Relaxed surfaces of BiSr3FeMnSb2O12 (Cc)

Miller indices refer to the conventional cell with roughly a = 11.3 Å, b = 11.3 Å, c = 8.0 Å, beta = 90.2°. A slab's termination, or an adsorbate's site, needn't be the most stable one. Unless it was free, the lattice is the bulk crystal's, which may come from another functional.

A (110) slab (4 Bi, 4 Fe, 4 Mn, 48 O, 8 Sb and 12 Sr atoms, net moment 0.2 μB), relaxed in r2SCAN with the first 40 atoms held:
80
Lattice="8.0422 0 0 0.0451 8.0344 0 0 0 31.244" pbc="T T F"
O 6.202 7.883 12.877
O 4.151 2.135 12.968
O 2.044 3.917 12.97
O 0.261 6.05 13.031
Sb 0.007 0.019 13.248
Mn 4.117 0.011 13.21
Sb 0.047 4.018 13.256
Sb 4.068 4.029 13.267
O 7.841 2.031 13.391
O 6.065 4.315 13.369
O 3.871 5.948 13.439
O 1.926 0.141 13.628
O 0.13 4.31 15.151
O 7.736 7.908 15.188
O 4.15 0.303 15.323
O 3.82 3.886 15.254
Sr 2.061 5.991 15.294
Sr 6.131 6.013 15.321
Bi 2.345 1.542 15.51
Bi 6.367 1.766 15.734
O 2.067 7.922 16.935
O 0.129 1.948 16.974
O 5.947 3.642 17.143
O 4.394 5.97 17.1
Sb 4.028 4.022 17.266
Mn 0.095 4.059 17.274
O 6.043 0.334 17.383
O 3.67 2.081 17.404
O 2.136 4.391 17.438
O 7.835 6.075 17.406
Fe 0.117 7.925 17.382
Fe 4.138 7.921 17.379
Sr 6.107 5.997 19.228
O 3.813 7.89 19.229
O 0.328 0.162 19.334
Sr 2.065 1.94 19.299
Sr 6.037 1.968 19.32
O 4.237 4.23 19.271
Sr 2.085 6.069 19.3
O 7.847 3.822 19.37
Bi 6.296 1.986 8.008
O 0.158 2.268 8.946
Sb 3.978 4.26 9.005
O 6.288 3.927 9.081
O 2.077 0.073 9.219
O 6.464 0.219 9.192
O 4.422 1.85 9.258
Mn 0.171 4.125 9.342
O 4.247 6.197 9.372
Fe 3.893 0.01 9.471
Fe 0.316 7.835 9.463
O 2.056 4.127 9.633
O 0.127 5.993 9.601
Sr 2.131 2.071 11.052
Sr 6.131 5.99 11.05
O 4.282 4.173 11.184
Sr 2.182 6.053 11.234
Sr 6.067 1.999 11.279
O 0.365 0.275 11.35
O 7.847 3.815 11.377
O 3.886 8 11.403
O 2.004 3.826 21.032
O 0.309 6.055 20.979
O 6.168 7.774 20.998
O 4.066 2.096 21.239
Mn 4.158 7.939 21.156
Sb 8.028 0.065 21.341
Sb 8.023 4.003 21.315
Sb 4.032 4.075 21.327
O 5.997 4.435 21.331
O 3.724 5.98 21.337
O 7.69 2.033 21.352
O 1.959 0.409 21.489
Bi 2.816 1.694 23.115
Sr 1.955 6.028 23.131
O 3.786 3.986 23.248
O 0.07 4.437 23.163
Sr 6.065 6.206 23.156
O 8.038 7.64 23.213
O 4.036 8.021 23.28

A (010) slab (4 Bi, 4 Fe, 4 Mn, 48 O, 8 Sb and 12 Sr atoms), relaxed in r2SCAN with the first 32 atoms held:
80
Lattice="8.0422 0 0 0.0902 11.3844 0 0 0 29.2827" pbc="T T F"
O 6.02 0.117 12.088
O 6.088 5.849 12.122
O 0.174 7.28 12.972
O 0.216 1.585 13.073
O 3.813 4.208 13.093
O 3.865 9.868 13.121
O 3.826 1.225 13.291
O 0.175 10.241 13.347
O 0.373 4.35 13.384
O 3.715 7.072 13.37
O 6.157 2.992 14.258
O 5.993 8.362 14.287
Mn 4.117 2.873 14.608
Sb 8.049 2.852 14.64
Sr 2.11 5.635 14.613
Sr 6.082 5.639 14.648
Sb 4.073 8.544 14.642
Sr 2.106 11.331 14.635
Mn 0.141 8.565 14.674
Sr 6.176 11.327 14.67
O 1.926 2.67 14.996
O 2.181 8.684 15.025
O 7.691 1.379 15.913
O 4.151 4.549 15.936
O 4.439 10.042 15.899
O 7.892 6.918 15.992
O 7.841 4.176 16.162
O 4.282 7.277 16.21
O 7.88 9.9 16.19
O 4.15 1.588 16.311
O 2.022 0.157 17.16
O 2.044 5.81 17.195
O 3.988 1.025 7.947
O 6.054 2.662 8.775
Sb 4.081 2.66 8.976
Sr 2.054 0.039 9.146
O 2.064 2.645 9.076
Sr 5.968 0.034 9.199
Mn 8.041 3 9.192
O 4.177 4.188 10.209
O 7.878 1.321 10.34
O 8.022 10.053 10.314
O 4.136 10.281 10.278
O 7.983 4.24 10.644
O 4.227 1.606 10.652
O 4.311 7.268 10.817
O 2.008 0.191 11.588
Fe 4.111 5.442 11.626
O 2.069 5.885 11.567
Sr 2.081 2.931 11.739
Bi 2.552 7.977 11.66
Sr 6.097 2.951 11.752
Sb 0.097 11.336 11.77
Sb 4.104 11.38 11.841
Fe 0.163 5.536 11.904
Bi 6.293 7.991 12.01
Bi 2.227 2.299 17.272
Sb 8.08 5.688 17.441
Fe 4.229 11.228 17.379
Sb 4.073 5.644 17.513
Sr 2.121 8.643 17.531
Sr 6.147 8.624 17.544
Bi 6.528 2.285 17.623
O 6.045 0.193 17.716
O 6.075 5.883 17.694
Fe 0.135 11.135 17.657
O 0.244 1.576 18.465
O 0.251 7.299 18.63
O 4.007 9.932 18.638
O 3.902 7.013 18.943
O 3.956 4.361 18.969
O 0.07 4.589 19.005
O 0.201 9.88 19.074
Sr 1.992 5.726 20.084
Sr 6.12 5.731 20.137
Mn 4.065 8.693 20.09
O 6.13 8.337 20.207
Sb 0.104 8.352 20.307
O 2.078 8.354 20.507
O 8.054 6.718 21.335

A (110) slab (4 Bi, 4 Fe, 4 Mn, 48 O, 8 Sb and 12 Sr atoms, net moment 0.6 μB), relaxed in r2SCAN with the first 36 atoms held:
80
Lattice="8.0422 0 0 0.0451 8.0344 0 0 0 29.9461" pbc="T T F"
Sr 2.11 1.972 11.848
O 0.373 0.193 11.884
Sr 6.082 1.999 11.869
O 7.892 3.854 11.919
O 6.202 7.883 13.461
O 4.151 2.135 13.551
O 2.044 3.917 13.554
O 0.261 6.05 13.615
Sb 0.007 0.019 13.831
Mn 4.117 0.011 13.794
Sb 0.047 4.018 13.84
Sb 4.068 4.029 13.851
O 7.841 2.031 13.974
O 6.065 4.315 13.952
O 3.871 5.948 14.022
O 1.926 0.141 14.212
O 0.13 4.31 15.734
O 3.82 3.886 15.837
O 7.736 7.908 15.772
O 4.15 0.303 15.907
Sr 2.061 5.991 15.877
Sr 6.131 6.013 15.905
Bi 2.345 1.542 16.093
Bi 6.367 1.766 16.318
O 2.067 7.922 17.519
O 0.129 1.948 17.558
O 5.947 3.642 17.726
O 4.394 5.97 17.683
Sb 4.028 4.022 17.85
Mn 0.095 4.059 17.858
O 6.043 0.334 17.966
O 3.67 2.081 17.987
O 2.136 4.391 18.022
O 7.835 6.075 17.989
Fe 0.117 7.925 17.966
Fe 4.138 7.921 17.962
O 4.233 0.377 7.873
O 3.653 3.857 7.888
O 7.918 7.917 7.91
Bi 2.596 1.694 8.085
O 0.122 4.356 8.066
Sr 2.01 5.886 8.094
Sr 6.371 6.021 8.092
Bi 6.643 1.705 8.256
O 0.254 2.093 9.638
O 4.463 6 9.623
O 2.167 7.919 9.558
O 5.964 3.619 9.692
Sb 4.063 4.05 9.809
O 6.119 0.398 9.913
O 3.625 2.089 9.946
Mn 0.121 4.093 9.875
Fe 0.248 7.928 9.91
Fe 4.2 7.94 9.924
O 2.175 4.447 10.149
O 7.92 6.042 10.097
O 4.317 4.235 11.818
O 3.935 7.915 11.782
Sr 6.13 6.031 11.851
Sr 2.151 6.134 11.928
O 0.187 0.21 19.845
O 4.321 4.135 19.809
O 3.902 7.89 19.774
Sr 2.035 1.957 20.005
Sr 6.11 2.007 20.026
Sr 6.105 6.02 19.974
Sr 2.063 6.066 20.002
O 7.952 3.838 20.119
O 4.06 2.015 21.632
O 2.154 3.992 21.558
O 0.066 6.106 21.594
O 6.104 7.987 21.617
Sb 4.07 4.017 21.776
O 4.031 6.002 21.797
Sb 0.076 8.026 21.792
Mn 4.07 7.998 21.765
O 2.02 0.001 21.851
O 5.967 4.026 21.995
O 8.01 1.881 22.059
Sb 0.039 3.995 22.127

A (001) slab (4 Bi, 4 Fe, 4 Mn, 48 O, 8 Sb and 12 Sr atoms, net moment 0.3 μB), relaxed in r2SCAN with the first 34 atoms held:
80
Lattice="8.0345 0 0 0.0315 8.0345 0 0 0 29.9168" pbc="T T F"
Sr 2.026 1.946 11.878
O 0.171 3.631 11.928
Sr 2.041 6.075 11.881
Bi 6.287 6.486 12.143
O 0.137 5.933 13.475
O 1.938 0.115 13.596
O 4.191 2.079 13.632
O 6.013 4.135 13.602
Sb 4.025 3.999 13.839
Sb 8.024 3.99 13.821
Fe 0.087 0.09 13.91
O 3.733 5.893 13.93
Mn 3.984 8.016 13.909
O 1.992 3.773 14.04
O 6.095 7.716 13.953
O 7.848 2.041 14.175
O 7.892 4.36 15.742
O 4.115 3.701 15.835
O 3.609 0.135 15.949
Sr 1.932 1.996 15.899
Sr 6.06 1.995 15.902
Sr 2.041 6.025 15.853
O 0.11 7.666 15.858
Bi 6.488 6.239 16.164
O 5.91 0.092 17.496
O 0.1 1.916 17.617
O 4.136 5.975 17.623
O 2.073 4.16 17.653
Sb 3.999 7.986 17.842
Fe 0.068 0.064 17.931
Mn 8.009 3.93 17.93
Sb 3.992 3.987 17.86
O 5.885 3.687 17.951
O 7.717 6.042 17.974
O 7.951 4.342 7.783
O 0.173 7.64 7.814
O 3.625 0.178 7.864
O 4.055 3.708 7.873
Sr 2.104 2.123 8.033
Sr 6.179 2.255 8.001
Sr 2.116 6.096 8.024
Bi 6.715 6.11 8.09
O 5.985 0.281 9.467
O 0.214 2.008 9.57
O 4.264 6.026 9.567
O 2.11 4.285 9.736
Sb 4.054 0.006 9.753
Fe 0.072 0.125 9.836
Sb 4.053 4.039 9.818
Mn 0.042 3.979 9.91
O 3.739 1.996 10.045
O 5.95 3.695 9.968
O 7.734 6.034 9.962
O 2.091 7.816 10.091
O 4.403 7.886 11.697
O 7.705 0.092 11.806
O 3.772 4.128 11.818
Sr 6.039 2.01 11.876
O 3.706 1.978 17.983
O 2.043 7.779 18.113
O 4.326 7.946 19.721
O 7.857 0.099 19.832
O 3.599 4.089 19.808
Sr 1.93 1.924 19.909
Sr 1.815 5.993 19.955
Sr 6.119 1.909 20.054
O 0.267 3.873 20.136
Bi 6.13 6.315 20.494
O 3.977 2.024 21.591
O 5.913 4.004 21.576
O 2.131 7.985 21.578
Fe 0.241 0.049 21.747
Sb 3.992 4.006 21.725
O 4.135 6.01 21.704
O 7.949 6.214 21.74
Mn 3.951 0.045 21.753
O 5.854 8.003 21.802
O 0.034 1.868 21.927
Sb 0.086 3.88 22.144
O 2.174 4.105 22.273

A (100) slab (4 Bi, 4 Fe, 4 Mn, 48 O, 8 Sb and 12 Sr atoms), relaxed in r2SCAN with the first 38 atoms held:
80
Lattice="8.0422 0 0 0 11.3403 0 0 0 27.5343" pbc="T T F"
O 0.328 1.577 11.377
O 4.349 9.763 11.377
O 3.768 1.286 11.519
O 7.789 10.054 11.519
O 7.796 4.356 11.551
O 3.775 6.985 11.551
O 6.112 2.451 12.735
O 2.091 8.889 12.735
Sr 2.04 0.051 12.86
Mn 4.071 2.802 12.854
Sb 8.004 2.834 12.875
Mn 0.05 8.538 12.854
Sb 3.983 8.506 12.875
Sr 6.061 11.289 12.86
O 1.881 3.19 13.057
O 5.902 8.15 13.057
Bi 2.3 5.512 13.392
Bi 6.321 5.829 13.392
O 0.171 1.267 14.142
O 4.105 4.505 14.139
O 0.084 6.835 14.139
O 4.192 10.073 14.142
O 7.646 4.106 14.347
O 3.625 7.234 14.347
O 3.781 1.484 14.501
O 7.802 9.856 14.501
O 5.975 0.281 15.609
O 1.977 5.354 15.57
O 5.998 5.986 15.57
O 1.954 11.059 15.609
Sb 3.978 0.008 15.74
Sb 7.999 11.332 15.74
Sr 1.971 2.829 15.78
Sr 6.041 2.863 15.784
Sr 2.02 8.477 15.784
Sr 5.992 8.512 15.78
Fe 0.027 5.672 15.884
Fe 4.048 5.668 15.884
Bi 2.159 0.149 7.812
Bi 6.179 11.191 7.812
O 0.482 1.183 8.526
O 4.502 10.157 8.527
O 3.563 1.464 8.616
O 7.584 9.877 8.616
O 7.913 4.126 8.81
O 3.892 7.213 8.81
O 6.093 0.479 9.859
Sr 1.958 2.821 9.943
O 1.974 5.489 9.937
O 5.995 5.852 9.937
Sr 5.979 8.519 9.943
O 2.072 10.861 9.859
Sb 8.007 5.543 10.026
Sb 3.986 5.797 10.026
Fe 4.075 0.071 10.144
Sr 6.113 2.865 10.067
Sr 2.092 8.475 10.067
Fe 0.055 11.268 10.144
O 4.069 4.051 10.787
O 0.048 7.289 10.787
O 0.048 1.598 16.78
O 4.069 9.743 16.78
O 4.131 4.033 16.854
O 0.11 7.307 16.854
O 3.809 1.371 17.215
O 7.83 9.969 17.215
O 7.873 4.483 17.322
O 3.851 6.857 17.322
Mn 7.99 2.785 18.349
Mn 3.969 8.556 18.349
O 5.968 2.815 18.539
O 1.977 3.038 18.479
Sb 3.985 2.956 18.484
O 5.998 8.302 18.479
Sb 8.006 8.385 18.484
O 1.947 8.526 18.539
Sr 1.963 5.666 18.642
Sr 5.984 5.675 18.642
O 4.002 4.526 19.604
O 8.023 6.814 19.604
